Relaxed structures from a DFT study of gaseous Rh(Me-amd); name: (N,N'-dimethylacetamidinato)rhodium

They can include metastable forms and fragments. An ion may have rearranged or come apart. Learned potentials proposed many of the starting structures.

The neutral form of Rh(Me-amd) (4 C, 9 H, 2 N and 1 Rh atoms, singlet), relaxed in ωB97X-D3(BJ):
16
pbc="F F F"
Rh 1.049 1.875 1.363
C 1.311 1.066 -1.758
N 1.127 0.786 -0.355
C 0.223 -0.07 0.105
C -0.572 -1.025 -0.743
N 0.074 0.09 1.415
C -1.025 -0.475 2.159
H 0.451 1.601 -2.205
H 2.202 1.697 -1.888
H 1.48 0.144 -2.342
H -0.852 -1.92 -0.172
H -0.003 -1.334 -1.629
H -1.499 -0.537 -1.086
H -1.999 -0.015 1.902
H -1.112 -1.565 2.001
H -0.855 -0.318 3.234

The cation of Rh(Me-amd) (4 C, 9 H, 2 N and 1 Rh atoms, charge +1, doublet), relaxed in ωB97X-D3(BJ):
16
pbc="F F F"
Rh 0.896 1.864 1.239
C 1.262 1.165 -1.752
N 1.04 0.8 -0.363
C 0.114 -0.099 0.044
C -0.446 -1.202 -0.788
N -0.181 0.236 1.281
C -1.059 -0.401 2.241
H 0.397 1.704 -2.174
H 2.155 1.798 -1.826
H 1.443 0.256 -2.346
H -1.028 -1.908 -0.185
H 0.373 -1.746 -1.282
H -1.096 -0.781 -1.571
H -1.695 0.357 2.72
H -1.71 -1.134 1.745
H -0.466 -0.907 3.018
